Relaxed structures: Fd-3m HfMo2(111) on R-3 MnTiO3(0001)

1 cell of HfMo2(111) on 1 of MnTiO3(0001), with [01-1] along [1-210]; the film is strained by −4.0% and −4.0% in the plane and +3.5% along its normal. The learned potential PET-MAD placed the film on the substrate, for up to three pairs of terminations. DFT then relaxed up to 6 Å on each side of the interface, with the rest of the substrate held and the rest of the film rigid, and the same atoms of each slab alone.

The interface (6 Hf, 8 Mn, 12 Mo, 24 O and 8 Ti atoms), relaxed in r2SCAN+rVV10:
58
Lattice="5.113 0 0 -2.5565 4.428 0 0 0 44.8" pbc="T T F"
Mn 2.553 4.427 7.031
O 1.883 0.045 7.307
O 4.13 1.609 7.306
O 1.65 2.772 7.309
Ti -0.003 2.952 8.107
Ti 2.553 1.476 8.625
O 0.862 1.614 9.477
O -1.589 2.873 9.477
O 0.726 4.368 9.476
Mn 0 0.001 10.409
Mn 0 2.953 10.98
O 1.557 0.114 11.878
O 4.236 1.292 11.878
O 1.876 3.022 11.878
Ti 2.557 1.476 12.711
Ti 0 0 13.259
O 3.433 0.184 14.092
O 0.999 1.363 14.092
O 3.237 2.881 14.092
Mn 0 2.952 14.992
Mn 2.557 1.476 15.693
O -0.68 1.546 16.593
O 1.557 3.066 16.593
O -0.877 4.244 16.593
Ti 0 0 17.425
Ti 0 2.952 17.974
O 0.68 1.405 18.807
O -1.679 3.136 18.807
O 0.999 4.314 18.807
Mn 2.557 1.476 19.674
Mn -2.555 4.427 20.389
O 1.873 0.09 21.26
O 4.1 1.573 21.26
O 1.702 2.76 21.259
Ti 0.002 2.951 22.02
Ti 2.559 1.475 22.666
O 0.827 1.668 23.446
O -1.523 2.881 23.443
O 0.703 4.306 23.441
Mn -2.555 4.426 24.381
Hf -0.006 2.952 25.092
Mo 1.279 0.724 26.808
Mo 3.842 0.749 26.797
Mo 2.544 2.955 26.812
Hf -0.004 2.954 28.465
Mo 2.555 1.477 29.112
Hf -2.554 4.427 29.605
Mo -1.274 2.214 31.33
Mo 1.283 2.212 31.329
Mo 0.005 4.427 31.331
Hf 0.003 0.001 32.982
Mo 0.006 2.954 33.562
Hf 2.559 1.479 34.103
Mo 0.005 1.492 35.788
Mo -1.263 3.688 35.783
Mo 1.273 3.689 35.785
Hf 2.555 1.484 37.349
Mo -0.001 0.003 37.851

The strained slab of Fd-3m HfMo2(111) alone (6 Hf and 12 Mo atoms), relaxed in r2SCAN+rVV10:
18
Lattice="5.113 0 0 -2.5565 4.428 0 0 0 25.6" pbc="T T F"
Hf 0 2.95 6.556
Mo 1.27 0.726 7.976
Mo 3.851 0.726 7.961
Mo 2.56 2.962 7.978
Hf -0.002 2.95 9.668
Mo 2.555 1.474 10.274
Hf -2.553 4.423 10.794
Mo -1.278 2.213 12.511
Mo 1.278 2.211 12.511
Mo 0.001 4.426 12.512
Hf 5.112 0 14.163
Mo 0.002 2.953 14.743
Hf 2.555 1.478 15.285
Mo 0.001 1.491 16.97
Mo -1.267 3.687 16.965
Mo 1.269 3.688 16.966
Hf 2.55 1.483 18.53
Mo 5.107 0.002 19.032

The interface (6 Hf, 8 Mn, 12 Mo, 24 O and 8 Ti atoms), relaxed in r2SCAN+rVV10:
58
Lattice="5.113 0 0 -2.5565 4.428 0 0 0 43.2" pbc="T T F"
Mn 2.553 4.427 6.582
O 1.883 0.045 6.858
O 4.13 1.609 6.858
O 1.65 2.772 6.86
Ti -0.003 2.952 7.658
Ti 2.553 1.476 8.176
O 0.862 1.614 9.028
O -1.589 2.873 9.028
O 0.726 4.368 9.027
Mn 0 0.001 9.96
Mn 0 2.953 10.531
O 1.557 0.114 11.429
O 4.236 1.292 11.429
O 1.876 3.022 11.429
Ti 2.557 1.476 12.262
Ti 0 0 12.811
O 3.433 0.184 13.643
O 0.999 1.363 13.643
O 3.237 2.881 13.643
Mn 0 2.952 14.543
Mn 2.557 1.476 15.244
O -0.68 1.546 16.144
O 1.557 3.066 16.144
O -0.877 4.244 16.144
Ti 0 0 16.977
Ti 0 2.952 17.525
O 0.68 1.405 18.358
O -1.679 3.136 18.358
O 0.999 4.314 18.358
Mn 2.556 1.476 19.231
Mn 2.556 4.427 19.938
O 1.865 0.082 20.819
O 4.107 1.573 20.821
O 1.693 2.77 20.817
Ti -0.001 2.951 21.613
Ti 2.554 1.473 22.192
O 0.815 1.649 22.972
O -1.545 2.898 22.969
O 0.713 4.307 22.976
Mn 5.109 0.001 23.827
Mo 2.641 0.029 25.08
Mo 1.265 2.121 25.077
Mo 3.769 2.276 25.07
Hf -2.552 4.427 26.759
Mo 0.008 2.951 27.315
Hf 2.565 1.473 27.872
Mo 0.008 1.474 29.573
Mo -1.277 3.685 29.57
Mo 1.283 3.692 29.575
Hf 2.555 1.476 31.287
Mo 0 0 31.833
Hf -0.003 2.955 32.382
Mo 1.28 0.743 34.064
Mo 3.834 0.741 34.065
Mo 2.556 2.953 34.066
Hf -0.003 2.962 35.734
Mo 2.56 1.482 36.305
Hf 5.107 0.008 36.751

The strained slab of Fd-3m HfMo2(111) alone (6 Hf and 12 Mo atoms), relaxed in r2SCAN+rVV10:
18
Lattice="5.113 0 0 -2.5565 4.428 0 0 0 25.6" pbc="T T F"
Mo 2.423 0.013 6.95
Mo 3.85 2.081 6.963
Mo 1.367 2.31 6.952
Hf 2.555 4.416 8.546
Mo -0.005 2.941 9.185
Hf 2.561 1.463 9.675
Mo -0.003 1.463 11.404
Mo -1.282 3.685 11.399
Mo 1.282 3.682 11.399
Hf 2.554 1.472 13.112
Mo 2.554 4.424 13.658
Hf -0.005 2.951 14.207
Mo 1.278 0.739 15.889
Mo 3.832 0.737 15.89
Mo 2.555 2.95 15.892
Hf -0.005 2.958 17.559
Mo 2.558 1.478 18.13
Hf 5.105 0.004 18.576

The interface (6 Hf, 8 Mn, 12 Mo, 24 O and 8 Ti atoms), relaxed in r2SCAN+rVV10:
58
Lattice="5.113 0 0 -2.5565 4.428 0 0 0 43.2" pbc="T T F"
Mn 2.553 4.427 6.571
O 1.883 0.045 6.847
O 4.13 1.609 6.847
O 1.65 2.772 6.849
Ti -0.003 2.952 7.647
Ti 2.553 1.476 8.165
O 0.862 1.614 9.018
O -1.589 2.873 9.017
O 0.726 4.368 9.017
Mn 0 0.001 9.949
Mn 0 2.953 10.52
O 1.557 0.114 11.418
O 4.236 1.292 11.418
O 1.876 3.022 11.418
Ti 2.557 1.476 12.251
Ti 0 0 12.8
O 3.433 0.184 13.632
O 0.999 1.363 13.632
O 3.237 2.881 13.632
Mn 0 2.952 14.532
Mn 2.557 1.476 15.233
O -0.68 1.546 16.133
O 1.557 3.066 16.133
O -0.877 4.244 16.133
Ti 0 0 16.966
Ti 0 2.952 17.515
O 0.68 1.405 18.347
O -1.679 3.136 18.347
O 0.999 4.314 18.347
Mn 2.555 1.477 19.226
Mn 2.557 4.424 19.929
O 1.85 0.061 20.864
O 4.131 1.566 20.859
O 1.69 2.804 20.884
Ti -0.008 2.946 21.735
Ti 2.558 1.462 22.147
O 0.907 1.703 23.122
O -1.499 2.746 23.132
O 0.58 4.357 23.187
Mn 2.565 4.379 23.717
Hf 0.05 2.847 24.902
Mo 2.641 1.334 25.471
Hf 2.629 4.295 26.346
Mo 1.346 2.074 27.813
Mo 3.903 2.078 27.811
Mo 0.072 4.289 27.814
Hf 2.622 4.29 29.542
Mo 0.071 2.81 30.105
Hf 2.631 1.335 30.694
Mo 0.072 1.334 32.356
Mo 1.356 3.545 32.351
Mo -1.2 3.551 32.356
Hf 2.631 1.335 34.037
Mo 2.635 4.289 34.58
Hf 0.079 2.811 35.131
Mo 3.763 0.419 36.758
Mo 1.284 0.839 36.775
Mo 2.881 2.789 36.764

The strained slab of Fd-3m HfMo2(111) alone (6 Hf and 12 Mo atoms), relaxed in r2SCAN+rVV10:
18
Lattice="5.113 0 0 -2.5565 4.428 0 0 0 25.6" pbc="T T F"
Hf 0.575 2.304 6.963
Mo 3.142 0.823 7.344
Hf -1.958 3.768 8.027
Mo 1.867 1.56 9.647
Mo -0.686 1.562 9.651
Mo 0.589 3.771 9.651
Hf -1.972 3.776 11.331
Mo 0.588 2.299 11.917
Hf 3.144 0.825 12.502
Mo 0.585 0.824 14.163
Mo -0.687 3.041 14.163
Mo 1.869 3.035 14.159
Hf 3.144 0.825 15.845
Mo -1.965 3.779 16.387
Hf 0.592 2.301 16.938
Mo 1.797 0.329 18.582
Mo 3.394 2.279 18.571
Mo 1.72 4.337 18.565
